Relaxed point defects in Nb5Si3 (P63/mcm)

Each is one defect in a periodic cell, named by the atoms that it adds and removes. Nearby atoms may have rearranged, and its site needn't be the most stable one. Unless it was free, the lattice is the bulk crystal's, which may come from another functional.

One interstitial Se atom (Nb40SeSi24), relaxed in r2SCAN with the lattice free:
65
Lattice="-7.5687 0 -5.2599 7.6031 0 -5.3094 0 -13.1388 0" pbc="T T T"
Nb -0.971 -11.395 -9.387
Nb -0.971 -1.743 -9.387
Si 1.543 -10.501 -9.345
Si 1.543 -2.637 -9.345
Si 0.847 -6.569 -9.21
Nb 3.783 -10.951 -7.953
Nb 3.783 -2.187 -7.953
Nb -3.727 -10.951 -7.927
Nb 0.028 -8.78 -7.94
Nb 0.028 -4.358 -7.94
Nb -3.727 -2.187 -7.927
Se 0.028 0 -7.94
Nb 4.773 -8.192 -6.666
Si -0.791 -6.569 -6.671
Nb 4.773 -4.947 -6.666
Si -4.631 0 -6.656
Si -5.262 -9.16 -6.595
Si 2.349 -9.094 -6.616
Nb -2.829 -8.199 -6.625
Nb 1.899 -6.569 -6.563
Nb -2.829 -4.939 -6.625
Si -5.262 -3.978 -6.595
Si 2.349 -4.044 -6.616
Nb 1.027 -11.395 -6.493
Si -1.487 -10.501 -6.535
Nb -5.662 -6.569 -6.533
Si -1.487 -2.637 -6.535
Nb 1.027 -1.743 -6.493
Nb -1.973 0 -6.481
Si 3.074 0 -6.523
Nb -3.773 -10.964 -5.285
Nb 3.812 -10.896 -5.31
Nb 0.033 -8.727 -5.292
Nb 0.033 -4.411 -5.292
Nb -3.773 -2.174 -5.285
Nb 3.812 -2.242 -5.31
Nb 5.726 -6.569 -4.057
Nb -5.574 0 -4.09
Si 4.55 0 -4.098
Nb -0.905 -11.482 -3.968
Si -2.285 -9.16 -3.976
Si 5.276 -9.094 -4.004
Nb 2.852 -8.192 -3.955
Nb -1.885 -6.569 -4.038
Nb 2.852 -4.947 -3.955
Si -2.285 -3.978 -3.976
Si 5.276 -4.044 -4.004
Nb -0.905 -1.657 -3.968
Nb 1.888 0 -3.979
Si 1.53 -10.526 -3.931
Nb -4.718 -8.199 -3.946
Si 0.824 -6.569 -3.929
Nb -4.718 -4.939 -3.946
Si 1.53 -2.612 -3.931
Si -2.916 0 -3.915
Nb 0.011 -8.751 -2.655
Nb 0.011 -4.387 -2.655
Si -1.508 -10.526 -1.38
Si -0.802 -6.569 -1.382
Si -1.508 -2.612 -1.38
Nb 0.927 -11.482 -1.343
Nb 0.927 -1.657 -1.343
Nb -1.867 0 -1.332
Nb -0.012 -8.727 -0.019
Nb -0.012 -4.411 -0.019
